Relaxed structures from a DFT study of an O vacancy in amorphous In-Ga-Zn oxide (In:Ga:Zn = 4:1:1)

They can include metastable forms and reference structures, such as a clean host or a free molecule. Learned potentials proposed many of the starting structures, and made any amorphous part.

A periodic cell (Ga12In48O101Zn12, charge +2), relaxed in r2SCAN:
173
Lattice="13.1555 0 0 0 13.1555 0 0 0 13.1555" pbc="T T T"
O 1.19 0.593 0.17
In 3.582 7.332 0.212
In 8.603 3.624 0.31
O 4.686 3.455 0.392
In 7.073 7.051 0.494
O 9.513 11.247 0.507
O 2.281 5.743 0.729
Ga 11.425 1.599 0.813
In 5.963 1.825 0.946
O 2.386 11.514 0.868
In 3.157 0.361 0.952
O 9.61 1.805 1.064
In 10.404 6.558 1.096
O 11.597 12.964 1.166
O 12.065 5.265 1.305
O 0.691 8.257 1.32
In 0.325 12.03 1.318
O 5.325 10.935 1.481
O 7.434 0.217 1.604
In 3.057 3.976 1.589
O 8.897 8.025 1.605
In 3.499 10.003 1.924
O 7.292 3.147 1.959
O 9.569 4.682 2.04
In 0.616 6.255 2.09
O 4.114 8.026 2.131
O 2.619 2.002 2.255
O 11.984 2.501 2.338
O 4.811 0.533 2.392
O 6.63 6.401 2.381
In 10.275 11.573 2.415
O 12.165 10.728 2.531
Ga 11.31 4.192 2.612
In 8.55 1.534 2.934
O 1.163 4.263 2.852
In 6.287 12.094 2.894
O 11.792 7.265 3.057
In 0.735 2.163 3.246
In 7.723 4.831 3.228
In 13.001 8.984 3.173
O 0.66 13.127 3.21
O 3.954 4.76 3.41
In 4.859 6.631 3.428
O 1.915 10.061 3.394
O 8.461 10.819 3.362
In 8.594 8.655 3.507
O 10.053 0.02 3.822
O 1.862 6.927 3.764
In 3.814 1.558 3.978
O 7.284 0.325 4.27
O 8.764 6.49 4.345
O 11.122 4.626 4.427
O 8.329 3.066 4.465
O 5.391 10.964 4.482
In 2.215 4.959 4.614
In 1.596 11.839 4.625
O 5.365 2.652 4.71
O 6.278 5.46 4.838
In 11.823 0.193 4.918
In 10.867 6.817 4.87
O 10.173 8.865 4.886
Zn 8.594 12.187 4.883
O 12.79 1.977 5.036
O 2.255 2.685 5.028
In 2.372 8.614 4.957
O 4.526 7.951 5.148
O 3.224 13.079 5.056
O 7.326 8.553 5.29
O 0.092 8.652 5.398
Ga 5.675 9.429 5.467
Zn 9.44 4.125 5.559
Ga 5.145 4.204 5.615
O 12.89 11.707 5.6
In 6.971 1.823 5.747
O 0.625 5.267 5.832
Ga 7.429 6.642 5.793
In 12.418 3.779 5.983
O 2.633 10.524 5.995
O 3.736 5.149 6.342
In 4.504 11.993 6.295
In 9.035 9.475 6.503
Zn 12.475 10.013 6.555
O 8.585 11.505 6.634
Ga 1.829 2.026 6.717
O 8.508 5.457 6.799
In 0.347 7.02 6.832
O 2.423 7.617 6.789
O 11.397 6.443 6.88
O 11.189 0.221 6.978
O 5.72 0.471 7.018
O 8.446 1.263 7.03
O 10.627 3.52 6.985
Ga 4.177 6.952 6.954
O 5.368 10.166 7.088
O 6.037 3.488 7.175
O 6.11 6.807 7.255
O 1.409 0.398 7.47
O 0.511 3.072 7.545
O 10.833 9.937 7.638
Zn 10.161 1.783 7.683
Zn 10.305 11.816 7.743
Zn 12.908 12.644 7.714
O 3.277 2.538 7.8
Ga 2.281 10.606 7.805
O 0.482 10.662 8.104
In 7.469 12.918 8.087
In 10.202 5.168 8.233
O 8.562 8.378 8.15
In 6.989 4.949 8.3
O 3.542 11.956 8.268
In 5.192 1.983 8.573
In 3.273 4.478 8.563
O 3.854 6.482 8.8
O 0.521 7.013 8.869
Zn 6.911 7.974 8.898
O 3.039 9.445 8.977
O 8.608 4.071 9.207
In 4.904 10.363 9.221
O 6.756 11.303 9.205
Ga 0.369 3.349 9.327
O 9.177 12.325 9.345
In 2.318 0.305 9.374
In 10.17 8.763 9.412
O 11.948 12.252 9.477
O 10.285 1.83 9.638
O 6.829 1.188 9.694
O 11.981 4.354 9.715
O 10.164 6.577 9.836
In 2.202 7.786 9.754
O 1.679 4.524 9.882
O 4.818 3.907 9.969
O 7.054 6.192 9.981
Ga 10.603 0.121 10.13
O 5.598 8.583 10.103
O 4.041 1.151 10.172
O 0.813 1.767 10.24
In 12.214 6.531 10.235
In 13.115 10.637 10.233
Zn 8.257 2.454 10.388
O 11.981 8.815 10.38
Ga 8.083 11.233 10.449
In 5.097 6.557 10.649
O 1.572 11.989 10.61
Zn 8.729 5.481 10.923
O 9.188 9.874 10.9
Zn 11.104 3.087 10.982
Zn 5.556 0.004 11.071
O 1.352 9.185 11.233
O 4.572 11.348 11.185
O 3.033 6.706 11.357
In 4.108 2.749 11.646
O 9.427 3.69 11.605
O 10.238 0.068 11.89
In 1.63 5.191 11.9
In 2.618 10.768 11.891
O 7.174 12.006 11.888
O 0.05 6.492 11.992
Ga 0.783 1.864 12.102
O 7.405 2.002 12.432
O 2.103 3.199 12.449
O 12.182 2.352 12.453
In 12.921 8.605 12.611
O 12.771 10.812 12.591
O 4.635 0.845 12.707
O 5.351 6.458 12.705
In 5.747 10.377 12.658
Zn 11.173 11.777 12.69
O 7.181 8.955 12.828
O 8.618 5.858 12.902
O 10.911 8.098 12.949
In 8.464 0.185 12.963
In 9.221 9.31 12.965
O 3.784 9.372 12.968

A periodic cell (Ga12In48O101Zn12, charge +2), relaxed in HSE06:
173
Lattice="13.1555 0 0 0 13.1555 0 0 0 13.1555" pbc="T T T"
O 1.182 0.604 0.13
In 3.584 7.312 0.194
In 8.573 3.56 0.307
O 4.655 3.458 0.384
In 7.056 7.049 0.498
O 9.527 11.231 0.56
O 2.26 5.751 0.715
Ga 11.407 1.581 0.797
O 2.393 11.503 0.814
In 5.917 1.832 0.946
In 10.329 6.493 0.945
In 3.09 0.379 0.991
O 9.593 1.765 1.09
O 11.623 12.961 1.183
O 12.026 5.336 1.309
O 0.694 8.264 1.32
In 0.348 12.022 1.278
O 5.281 10.922 1.519
O 7.377 0.206 1.625
In 3.057 4.021 1.598
O 8.913 7.978 1.606
In 3.454 9.968 1.889
O 7.269 3.126 1.959
O 9.549 4.643 1.991
In 0.605 6.281 2.133
O 4.117 8.008 2.099
O 2.626 2.075 2.249
O 12.016 2.54 2.258
O 4.753 0.561 2.403
O 6.599 6.358 2.356
In 10.341 11.569 2.449
O 12.226 10.734 2.528
Ga 11.302 4.205 2.575
In 8.514 1.511 2.941
O 1.141 4.288 2.871
In 6.168 12.155 2.905
O 0.96 13.128 3.044
In 0.723 2.147 3.202
In 7.714 4.815 3.202
O 11.975 7.249 3.185
In 13.06 9.008 3.2
O 3.945 4.773 3.41
In 4.844 6.638 3.421
O 1.95 10.052 3.407
O 8.603 10.751 3.391
In 8.662 8.624 3.507
O 10.04 0.02 3.841
O 1.918 6.937 3.793
In 3.761 1.573 3.996
O 7.263 0.309 4.273
O 8.779 6.459 4.308
O 11.122 4.601 4.397
O 8.307 3.051 4.456
O 5.47 10.998 4.537
In 2.215 4.964 4.614
In 1.61 11.867 4.599
O 5.328 2.629 4.749
O 6.289 5.444 4.82
O 12.719 1.959 4.946
In 10.89 6.773 4.865
O 10.201 8.792 4.914
Zn 8.543 12.124 4.851
O 2.205 2.668 5.041
In 2.405 8.631 4.986
In 11.7 0.224 5.062
O 4.559 7.967 5.13
O 3.251 13.076 5.075
O 7.362 8.544 5.278
Zn 9.445 4.106 5.531
O 0.161 8.701 5.452
Ga 5.717 9.43 5.476
O 12.878 11.76 5.513
Ga 5.162 4.202 5.623
In 6.952 1.8 5.749
Ga 7.444 6.633 5.748
In 12.434 3.756 5.942
O 0.648 5.24 5.861
O 2.619 10.552 6.001
O 3.755 5.145 6.337
In 4.515 11.991 6.313
In 9.082 9.466 6.497
Zn 12.514 10.086 6.559
O 8.597 11.487 6.63
Ga 1.849 2.033 6.751
O 8.535 5.472 6.77
In 0.376 7.022 6.802
O 2.462 7.607 6.79
O 11.434 6.413 6.858
Ga 4.2 6.934 6.943
O 5.722 0.474 7.042
O 8.441 1.252 7.02
O 10.643 3.518 6.956
O 11.192 0.23 7.091
O 5.356 10.15 7.093
O 6.054 3.493 7.184
O 6.133 6.799 7.221
O 1.426 0.409 7.512
O 0.468 3.024 7.529
O 10.854 9.954 7.642
Zn 10.12 1.824 7.724
O 3.291 2.57 7.805
Ga 2.279 10.634 7.811
Zn 10.272 11.805 7.778
Zn 12.913 12.708 7.847
O 0.484 10.74 8.121
In 7.464 12.932 8.104
In 10.237 5.181 8.198
O 8.58 8.426 8.161
In 7.036 4.954 8.255
O 3.558 11.954 8.278
In 5.194 1.999 8.597
In 3.292 4.489 8.591
O 3.884 6.477 8.796
O 0.526 7.063 8.838
Zn 6.915 7.953 8.843
O 3.022 9.463 8.987
O 8.652 4.097 9.179
In 4.902 10.358 9.219
O 6.728 11.341 9.223
Ga 0.37 3.358 9.305
In 2.337 0.289 9.401
In 10.164 8.786 9.433
O 9.156 12.318 9.37
O 11.939 12.262 9.567
O 6.841 1.219 9.681
O 10.255 1.818 9.669
O 11.982 4.357 9.706
In 2.203 7.797 9.746
O 1.659 4.558 9.844
O 10.186 6.585 9.804
O 7.035 6.169 9.94
O 4.786 3.854 9.987
O 5.621 8.586 10.062
Ga 10.567 0.114 10.174
O 4.051 1.131 10.178
O 0.823 1.782 10.222
In 12.229 6.559 10.189
In 13.116 10.637 10.258
Zn 8.264 2.457 10.36
O 11.975 8.828 10.366
Ga 8.05 11.225 10.464
In 5.107 6.6 10.63
O 1.586 11.971 10.608
Zn 8.721 5.478 10.885
O 9.152 9.867 10.922
Zn 11.08 3.115 10.973
Zn 5.516 13.138 11.109
O 1.342 9.181 11.238
O 4.577 11.311 11.202
O 3.033 6.708 11.335
O 9.381 3.679 11.608
In 4.071 2.734 11.658
O 10.188 0.049 11.926
In 1.621 5.21 11.879
In 2.624 10.749 11.883
O 7.154 11.99 11.914
O 0.037 6.497 11.951
Ga 0.762 1.879 12.079
O 12.149 2.327 12.424
O 2.073 3.221 12.399
O 7.379 1.965 12.474
In 12.915 8.595 12.623
O 12.754 10.8 12.584
O 4.576 0.847 12.735
O 5.356 6.482 12.67
In 5.731 10.378 12.706
Zn 11.158 11.771 12.718
O 8.588 5.861 12.868
O 10.895 8.11 12.936
O 7.17 8.971 12.893
In 8.427 0.157 13.003
O 3.782 9.347 12.958
In 9.207 9.32 12.996

A periodic cell (Ga12In48O101Zn12, charge +2), relaxed in r2SCAN:
173
Lattice="13.1555 0 0 0 13.1555 0 0 0 13.1555" pbc="T T T"
O 1.207 0.567 0.101
In 3.591 7.312 0.111
In 8.601 3.524 0.308
O 4.766 3.488 0.361
In 7.095 6.965 0.39
O 2.327 5.68 0.635
O 9.556 11.254 0.578
Ga 11.469 1.586 0.783
O 2.481 11.485 0.809
In 5.952 1.788 0.934
In 3.092 0.395 1.017
In 10.24 6.558 1.041
O 9.652 1.73 1.069
O 11.695 12.966 1.184
O 5.456 10.843 1.346
In 0.42 11.976 1.279
O 0.468 8.239 1.404
O 8.717 8.011 1.456
O 7.423 0.151 1.593
In 3.283 4.111 1.682
O 11.969 5.72 1.839
In 3.614 9.961 1.892
O 7.332 3.002 1.976
O 9.575 4.612 2.006
O 6.515 5.914 2.041
In 0.818 6.26 2.009
O 3.765 7.883 2.118
O 2.739 2.157 2.222
O 12.106 2.653 2.169
O 4.777 0.511 2.405
In 10.44 11.547 2.462
O 12.349 10.778 2.596
Ga 11.297 4.221 2.662
In 6.203 12.103 2.82
In 8.573 1.439 2.936
O 1.239 4.325 2.875
O 1.147 0.024 2.965
In 0.805 2.196 3.165
In 7.715 4.733 3.212
In 5.135 6.83 3.311
In 12.879 8.91 3.289
O 6.391 8.573 3.378
O 2.067 10.099 3.375
O 3.954 5.027 3.476
In 8.512 8.606 3.471
O 8.817 10.681 3.501
O 10.884 8.16 3.551
O 10.054 0.01 3.848
O 1.411 7.027 3.89
In 3.801 1.573 3.999
O 7.289 0.263 4.263
O 8.71 6.549 4.279
O 5.399 11.055 4.449
O 8.355 3.029 4.452
O 11.106 4.616 4.481
In 2.204 5.072 4.648
In 1.668 11.876 4.556
O 5.352 2.718 4.695
O 12.682 1.973 4.84
O 6.372 5.477 4.785
In 10.717 6.688 4.945
In 2.398 8.669 4.923
Zn 8.557 12.044 4.863
O 2.195 2.665 5.013
Ga 5.821 9.314 5.024
In 11.729 0.208 5.056
O 3.243 0.005 5.176
O 4.48 7.944 5.167
O 0.065 8.766 5.451
O 12.937 11.769 5.504
Ga 5.199 4.298 5.604
In 6.947 1.81 5.693
Zn 9.39 3.989 5.668
O 7.608 8.599 5.663
Ga 7.459 6.694 5.81
In 12.476 3.715 5.949
O 2.685 10.581 5.985
O 0.726 5.17 6.052
In 4.581 11.95 6.25
O 3.731 5.148 6.335
Zn 12.479 10.126 6.597
Ga 1.888 1.921 6.692
O 2.397 7.602 6.711
O 8.425 11.604 6.702
O 8.611 5.511 6.772
In 0.343 7.062 6.774
O 11.407 6.481 6.873
Ga 4.194 6.996 6.889
O 5.556 10.061 6.915
O 5.748 0.496 7.02
O 8.454 1.415 7.018
O 10.692 3.506 7.003
O 11.17 0.154 7.084
O 6.068 3.57 7.193
O 6.084 6.69 7.177
In 7.6 9.8 7.39
O 1.478 0.291 7.482
O 0.422 2.807 7.497
O 10.831 9.901 7.6
Zn 10.207 11.683 7.627
Zn 10.187 1.782 7.707
O 3.269 2.523 7.806
Ga 2.29 10.69 7.773
Zn 12.918 12.7 7.867
O 0.502 10.723 8.128
In 7.509 13.064 8.114
In 10.267 5.166 8.238
O 3.677 11.93 8.248
In 7.032 5.13 8.297
In 5.23 2.063 8.535
In 3.239 4.519 8.456
O 3.821 6.534 8.736
O 0.514 7.065 8.832
O 8.358 8.546 8.784
O 3.054 9.441 8.857
O 6.896 11.139 9.088
Ga 0.368 3.287 9.242
O 8.611 4.141 9.203
In 4.9 10.329 9.211
O 9.207 12.372 9.29
In 2.416 0.315 9.37
In 10.311 8.839 9.356
O 10.293 1.821 9.641
O 12.042 12.289 9.606
O 6.854 1.237 9.689
O 11.996 4.326 9.672
In 2.209 7.823 9.705
O 1.63 4.524 9.752
O 10.225 6.595 9.812
O 4.744 4.05 9.99
Ga 10.633 0.111 10.131
O 4.128 1.202 10.152
O 0.835 1.722 10.174
O 7.072 6.197 10.152
In 12.266 6.519 10.223
Zn 7.281 8.185 10.313
In 0.026 10.643 10.278
Zn 8.3 2.457 10.355
O 5.418 8.643 10.352
O 12.07 8.801 10.423
Ga 8.2 11.266 10.43
In 5.012 6.409 10.545
O 1.677 11.97 10.57
Zn 8.804 5.406 10.901
O 9.462 10.071 10.948
Zn 11.142 3.071 10.957
Zn 5.542 0.027 11.143
O 4.624 11.371 11.129
O 2.978 6.668 11.293
O 1.416 9.177 11.269
In 4.119 2.778 11.646
O 9.444 3.596 11.602
In 1.628 5.129 11.808
O 7.199 11.971 11.82
O 10.238 0.043 11.887
In 2.69 10.784 11.902
Ga 0.809 1.826 12.03
O 0.02 6.403 12.038
O 2.114 3.164 12.325
O 7.334 8.782 12.326
O 7.401 1.927 12.438
O 12.214 2.333 12.406
In 5.786 10.216 12.493
O 5.35 6.495 12.6
In 12.911 8.581 12.606
O 12.797 10.796 12.595
O 4.58 0.858 12.726
Zn 11.203 11.779 12.695
O 8.672 5.768 12.857
O 3.85 9.342 12.929
In 8.48 0.122 12.979
O 10.908 8.078 12.959
In 9.279 9.35 12.958

A periodic cell (Ga12In48O101Zn12, charge +2), relaxed in HSE06:
173
Lattice="13.1555 0 0 0 13.1555 0 0 0 13.1555" pbc="T T T"
O 1.212 0.587 0.101
In 3.608 7.309 0.111
In 8.606 3.498 0.31
O 4.73 3.474 0.379
In 7.104 6.949 0.389
O 2.322 5.693 0.63
O 9.568 11.223 0.612
Ga 11.472 1.576 0.797
O 2.48 11.502 0.803
In 5.944 1.801 0.93
In 3.081 0.415 1.021
In 10.245 6.55 1.019
O 9.655 1.718 1.082
O 11.703 12.955 1.184
In 0.425 11.985 1.278
O 0.439 8.223 1.393
O 5.434 10.85 1.362
O 8.728 7.989 1.455
O 7.413 0.138 1.601
In 3.253 4.114 1.685
O 11.964 5.694 1.8
In 3.603 9.957 1.874
O 7.335 2.991 1.972
O 9.568 4.604 1.994
O 6.532 5.919 2.047
In 0.803 6.254 1.995
O 3.806 7.892 2.096
O 2.729 2.16 2.244
O 12.116 2.653 2.167
O 4.771 0.547 2.398
In 10.472 11.518 2.476
Ga 11.287 4.214 2.647
O 12.381 10.762 2.596
In 6.153 12.135 2.821
In 8.572 1.418 2.93
O 1.245 4.329 2.872
O 1.135 0.026 2.968
In 0.802 2.198 3.182
In 7.71 4.716 3.203
In 5.141 6.826 3.304
In 12.877 8.885 3.283
O 3.938 5.05 3.447
O 6.411 8.548 3.391
O 2.118 10.105 3.379
O 10.918 8.107 3.548
In 8.518 8.577 3.464
O 8.922 10.612 3.551
O 1.419 7.053 3.848
O 10.073 13.145 3.84
In 3.793 1.581 4.015
O 7.305 0.248 4.254
O 8.713 6.548 4.285
O 8.347 3.008 4.444
O 11.088 4.602 4.465
O 5.485 11.059 4.481
In 1.679 11.872 4.541
In 2.212 5.105 4.628
O 12.659 1.98 4.835
O 5.336 2.7 4.759
O 6.377 5.446 4.782
Zn 8.551 12.001 4.847
In 10.717 6.661 4.94
In 2.401 8.672 4.92
O 2.187 2.639 5.024
Ga 5.836 9.299 5.025
In 11.733 0.207 5.054
O 3.292 13.105 5.115
O 4.482 7.945 5.16
O 0.078 8.766 5.448
O 12.96 11.795 5.503
In 6.953 1.773 5.679
Zn 9.383 3.976 5.662
Ga 5.219 4.29 5.657
O 7.593 8.586 5.684
Ga 7.454 6.681 5.799
In 12.466 3.718 5.936
O 0.68 5.198 5.955
O 2.678 10.577 5.987
O 3.726 5.138 6.329
In 4.586 11.928 6.251
Zn 12.503 10.136 6.595
Ga 1.89 1.972 6.728
O 2.395 7.573 6.675
O 8.412 11.595 6.705
O 8.612 5.506 6.765
In 0.346 7.058 6.76
O 11.414 6.466 6.854
Ga 4.189 6.979 6.876
O 5.547 10.054 6.931
O 5.753 0.48 7.019
O 8.437 1.415 7.026
O 10.694 3.507 6.998
O 11.175 0.151 7.075
O 6.077 6.657 7.157
O 6.059 3.583 7.251
In 7.58 9.804 7.393
O 1.485 0.347 7.514
O 0.44 2.883 7.499
O 10.858 9.916 7.615
Zn 10.194 11.683 7.617
Zn 10.185 1.777 7.701
O 3.293 2.562 7.812
Ga 2.297 10.689 7.774
Zn 12.927 12.711 7.873
O 0.515 10.754 8.135
In 7.508 13.058 8.117
In 10.275 5.175 8.222
O 3.676 11.925 8.248
In 7.051 5.145 8.295
In 5.229 2.032 8.52
In 3.267 4.529 8.495
O 3.825 6.539 8.731
O 0.516 7.098 8.815
O 8.361 8.588 8.793
O 3.054 9.433 8.848
O 6.881 11.151 9.095
O 8.631 4.169 9.198
In 4.893 10.325 9.217
Ga 0.376 3.314 9.256
O 9.199 12.36 9.289
In 2.413 0.312 9.389
In 10.311 8.864 9.358
O 10.284 1.805 9.642
O 12.05 12.306 9.625
O 6.851 1.246 9.673
O 11.998 4.333 9.687
O 1.632 4.559 9.749
In 2.208 7.832 9.71
O 10.246 6.61 9.78
Ga 10.619 0.097 10.137
O 4.119 1.216 10.148
O 4.709 4.093 10.062
O 7.065 6.202 10.14
O 0.846 1.75 10.181
In 12.273 6.54 10.198
Zn 8.31 2.46 10.317
Zn 7.277 8.191 10.315
O 5.418 8.64 10.338
In 0.028 10.658 10.281
O 12.065 8.823 10.417
Ga 8.186 11.266 10.435
In 5.012 6.415 10.548
O 1.687 11.969 10.578
Zn 8.806 5.407 10.896
Zn 11.126 3.073 10.957
O 9.43 10.057 10.959
O 4.619 11.355 11.141
Zn 5.514 0.021 11.159
O 2.984 6.693 11.293
O 1.408 9.192 11.262
O 9.418 3.584 11.602
In 4.096 2.789 11.657
In 1.635 5.159 11.8
O 7.191 11.964 11.83
O 10.193 0.002 11.883
In 2.683 10.781 11.908
Ga 0.799 1.846 12.035
O 0.027 6.425 12
O 2.094 3.194 12.312
O 12.194 2.31 12.405
O 7.316 8.791 12.358
O 7.396 1.91 12.47
In 5.778 10.222 12.516
O 5.361 6.508 12.595
In 12.898 8.591 12.598
O 12.796 10.797 12.596
O 4.561 0.875 12.73
Zn 11.19 11.771 12.713
O 8.678 5.765 12.85
O 3.842 9.344 12.928
In 8.46 0.112 12.991
O 10.899 8.083 12.955
In 9.268 9.342 12.966

A periodic cell (Ga12In48O101Zn12, charge +2), relaxed in r2SCAN:
173
Lattice="13.1555 0 0 0 13.1555 0 0 0 13.1555" pbc="T T T"
O 1.072 0.594 0.169
In 3.649 7.363 0.155
O 4.758 3.51 0.336
In 8.67 3.578 0.318
In 7.156 6.95 0.41
O 9.522 11.24 0.551
O 2.354 5.758 0.682
Ga 11.41 1.582 0.771
In 5.863 1.725 0.896
O 2.439 11.491 0.934
O 9.591 1.755 0.981
In 2.944 0.399 1.144
In 10.269 6.579 1.099
O 11.615 12.963 1.161
O 5.622 10.752 1.251
In 0.329 11.967 1.289
O 8.74 8.03 1.51
O 0.432 8.239 1.452
O 7.476 0.105 1.56
In 3.248 4.097 1.642
O 7.307 2.993 1.831
O 11.985 5.691 1.823
O 9.603 4.595 1.986
O 6.515 5.918 2.039
In 3.717 10.043 2.011
In 0.805 6.268 2.056
O 12.045 2.622 2.202
O 4.025 7.957 2.151
O 2.716 2.175 2.29
O 4.779 0.505 2.407
In 10.361 11.605 2.412
O 12.252 10.809 2.62
Ga 11.312 4.235 2.712
In 6.224 12.064 2.728
In 8.562 1.414 2.845
O 1.199 4.309 2.888
O 1.126 0.021 2.971
In 0.762 2.197 3.181
In 7.723 4.698 3.171
In 12.865 8.976 3.316
In 5.13 6.704 3.373
O 1.922 10.024 3.387
O 8.698 10.729 3.432
O 3.951 4.93 3.465
In 8.746 8.639 3.544
O 10.913 8.164 3.666
O 10.055 0.033 3.844
O 1.489 6.943 3.929
O 4.878 10.821 3.882
In 3.816 1.59 4.019
O 8.763 6.407 4.096
O 6.697 8.202 4.079
O 7.227 0.181 4.218
O 8.368 2.98 4.367
O 11.134 4.67 4.519
In 1.695 11.833 4.529
O 5.371 2.705 4.732
In 2.218 5.01 4.659
O 6.384 5.425 4.78
Ga 5.502 9.371 4.829
Zn 8.598 12.083 4.848
O 12.695 1.965 4.885
In 11.774 0.164 5.026
In 2.309 8.637 4.956
O 2.206 2.657 5.057
O 4.335 7.918 5.095
O 3.267 13.123 5.122
In 10.538 6.798 5.182
O 0.087 8.715 5.492
O 12.983 11.726 5.498
In 6.987 1.765 5.624
Zn 9.426 3.986 5.576
Ga 5.216 4.283 5.633
Ga 7.503 6.836 5.558
O 8.659 8.348 5.876
In 12.482 3.746 5.963
O 2.758 10.57 5.991
O 0.835 5.107 6.172
In 4.568 11.994 6.249
O 3.776 5.203 6.337
O 5.82 10.229 6.421
O 8.688 5.55 6.637
Zn 12.55 10.105 6.642
O 8.535 11.556 6.645
Ga 1.858 1.961 6.746
In 0.407 7.018 6.838
O 2.426 7.654 6.816
O 5.747 0.516 6.944
O 8.532 1.317 6.868
Ga 4.227 7.041 6.892
O 10.678 3.481 6.975
O 11.504 6.428 6.952
O 6.19 6.972 7.032
O 11.239 0.1 7.059
O 6.072 3.677 7.241
In 7.724 9.701 7.18
O 1.52 0.318 7.534
Zn 10.249 1.72 7.609
O 0.364 2.788 7.553
Zn 10.267 11.632 7.606
O 10.937 9.865 7.684
O 3.276 2.586 7.809
Ga 2.355 10.657 7.781
Zn 12.962 12.713 7.912
In 7.534 13.03 8.032
In 7.108 5.311 8.107
In 10.318 5.155 8.218
O 0.58 10.722 8.16
O 3.702 11.957 8.237
In 3.194 4.573 8.45
In 5.236 2.091 8.496
O 3.959 6.53 8.753
O 3.237 9.433 8.805
O 0.62 7.05 8.896
O 6.792 11.209 8.873
O 8.626 4.283 9.14
O 8.317 9.126 9.107
O 9.199 12.276 9.223
Ga 0.341 3.29 9.296
In 2.444 0.337 9.432
O 6.952 1.366 9.434
In 4.883 10.569 9.422
In 10.389 8.872 9.45
O 10.295 1.775 9.559
O 12.059 12.3 9.632
O 11.947 4.319 9.722
In 2.314 7.888 9.736
O 1.612 4.527 9.788
O 10.229 6.661 9.774
Zn 8.347 2.488 10.034
O 7.026 6.249 10.034
Ga 10.563 0.044 10.109
O 4.193 1.216 10.141
O 4.622 4.058 10.088
O 0.864 1.749 10.241
In 12.295 6.526 10.223
Ga 8.226 10.946 10.186
Zn 7.16 8.162 10.341
In 0.062 10.659 10.307
O 12.178 8.767 10.461
In 4.998 6.131 10.628
O 5.425 8.911 10.567
O 1.707 11.981 10.604
Zn 8.762 5.419 10.856
Zn 11.022 3.018 10.954
O 9.755 10.216 11.031
O 3.017 6.679 11.317
O 1.483 9.222 11.286
O 4.578 11.546 11.287
Zn 5.559 0.136 11.362
O 9.214 3.451 11.523
In 3.993 2.741 11.678
O 7.291 11.592 11.667
In 1.629 5.18 11.844
O 10.204 0.086 11.875
In 2.679 10.856 12.032
Ga 0.739 1.864 12.091
O 0.012 6.416 12.062
O 6.938 1.325 12.252
O 7.448 8.649 12.299
O 12.135 2.39 12.411
O 2.028 3.219 12.434
In 5.812 10.117 12.418
O 5.396 6.518 12.607
In 12.941 8.579 12.622
O 12.79 10.8 12.614
Zn 11.141 11.737 12.593
O 4.263 0.903 12.794
O 8.729 5.744 12.816
In 8.367 13.03 12.847
In 9.312 9.335 12.929
O 10.937 8.066 12.991
O 3.809 9.386 13.019
